Relaxed structures: Fd-3m LaNi2(111) on P63/mmc Ru(10-10)

1 cell of LaNi2(111) on 2 of Ru(10-10), with [1-10] along [1-21-3]; the film is strained by +4.9% and −4.2% in the plane and −0.1% along its normal. The learned potential PET-MAD placed the film on the substrate, for up to three pairs of terminations. DFT then relaxed up to 6 Å on each side of the interface, with the rest of the substrate held and the rest of the film rigid, and the same atoms of each slab alone.

The interface (6 La, 12 Ni and 20 Ru atoms), relaxed in r2SCAN+rVV10:
38
Lattice="2.6992 4.2669 0 -2.6992 4.2669 0 0 0 38.4" pbc="T T F"
Ru 0.001 3.196 7.443
Ru 0.001 7.463 7.443
Ru -1.348 5.33 8.104
Ru 1.352 5.33 8.104
Ru -1.35 3.199 9.628
Ru 1.349 3.199 9.628
Ru 0 1.065 10.398
Ru 0 5.332 10.398
Ru -0.001 3.2 11.982
Ru -0.001 7.466 11.982
Ru -1.349 5.332 12.738
Ru 1.349 5.332 12.738
Ru -1.359 3.2 14.312
Ru 1.358 3.199 14.313
Ru -0.001 1.085 15.06
Ru 0 5.305 15.084
Ru 0 7.47 16.551
Ru 0 3.183 16.688
Ru -1.334 5.338 17.348
Ru 1.334 5.339 17.348
Ni -0.001 4.381 19.266
La -0.003 7.408 19.332
Ni -1.361 5.099 21.148
Ni 1.363 5.099 21.147
Ni 0.001 2.896 21.156
La 0.004 7.17 22.586
Ni 0.003 1.416 23.235
La 0.005 4.207 23.665
Ni -1.35 6.339 25.28
Ni 1.354 6.34 25.282
Ni 0.009 8.471 25.283
La 0.013 4.196 26.851
Ni 0.006 6.992 27.332
La 0.009 1.237 27.877
Ni -1.42 3.491 29.443
Ni 1.401 3.48 29.447
Ni -0.013 5.604 29.445
La -0.144 1.929 30.979

The strained slab of Fd-3m LaNi2(111) alone (6 La and 12 Ni atoms), relaxed in r2SCAN+rVV10:
18
Lattice="2.6992 4.2669 0 -2.6992 4.2669 0 0 0 25.6" pbc="T T F"
La -0.003 7.149 6.832
Ni 0.002 4.513 7.064
Ni 0.003 2.884 8.784
Ni -1.473 5.022 8.781
Ni 1.479 5.024 8.78
La 0.004 7.11 10.229
Ni 0.004 1.396 10.878
La 0.005 4.175 11.329
Ni -1.349 6.32 12.924
Ni 1.355 6.321 12.926
Ni 0.01 8.452 12.927
La 0.014 4.177 14.496
Ni 0.007 6.973 14.977
La 0.01 1.218 15.522
Ni -1.419 3.472 17.088
Ni 1.402 3.461 17.092
Ni -0.012 5.585 17.089
La -0.143 1.909 18.624

The interface (6 La, 12 Ni and 20 Ru atoms), relaxed in r2SCAN+rVV10:
38
Lattice="2.6992 4.2669 0 -2.6992 4.2669 0 0 0 35.84" pbc="T T F"
Ru 0.001 3.196 6.542
Ru 0.001 7.463 6.542
Ru -1.348 5.33 7.203
Ru 1.352 5.33 7.203
Ru -1.35 3.199 8.727
Ru 1.349 3.199 8.727
Ru 0 1.065 9.496
Ru 0 5.332 9.496
Ru -0.001 3.2 11.081
Ru -0.001 7.466 11.081
Ru -1.35 5.332 11.848
Ru 1.349 5.333 11.861
Ru -1.351 3.201 13.39
Ru 1.349 3.194 13.396
Ru 0.004 1.06 14.2
Ru -0.006 5.328 14.2
Ru 0.029 3.194 15.639
Ru -0.029 7.461 15.643
Ru 1.35 5.503 16.572
Ru -1.351 5.122 16.717
La 1.328 3.253 18.092
Ni -1.358 3.318 19.058
Ni -0.05 1.2 19.161
Ni 0.049 5.471 19.161
La 1.362 3.314 21.042
Ni 1.356 6.127 21.26
La -1.339 4.621 21.713
Ni 0.004 2.506 23.41
Ni 1.362 4.638 23.413
Ni 0.008 6.774 23.412
La -1.339 4.649 24.994
Ni 1.357 3.168 25.433
La 1.36 5.99 26.059
Ni 0.126 3.793 27.52
Ni -1.342 5.953 27.532
Ni -0.114 8.06 27.521
Ni -1.341 4.324 29.237
La 1.347 5.965 29.351

The strained slab of Fd-3m LaNi2(111) alone (6 La and 12 Ni atoms), relaxed in r2SCAN+rVV10:
18
Lattice="2.6992 4.2669 0 -2.6992 4.2669 0 0 0 25.6" pbc="T T F"
La 0.504 3.053 6.926
Ni -0.088 1.079 8.504
Ni -1.467 3.234 8.531
Ni -0.059 5.401 8.526
La 1.377 3.274 10.065
Ni 1.379 6.061 10.621
La -1.306 4.579 11.129
Ni 0.023 2.451 12.695
Ni 1.382 4.583 12.698
Ni 0.028 6.72 12.697
La -1.319 4.594 14.278
Ni 1.377 3.114 14.718
La 1.38 5.935 15.344
Ni 0.146 3.738 16.805
Ni -1.323 5.898 16.817
Ni -0.095 8.005 16.805
Ni -1.321 4.269 18.522
La 1.367 5.91 18.636
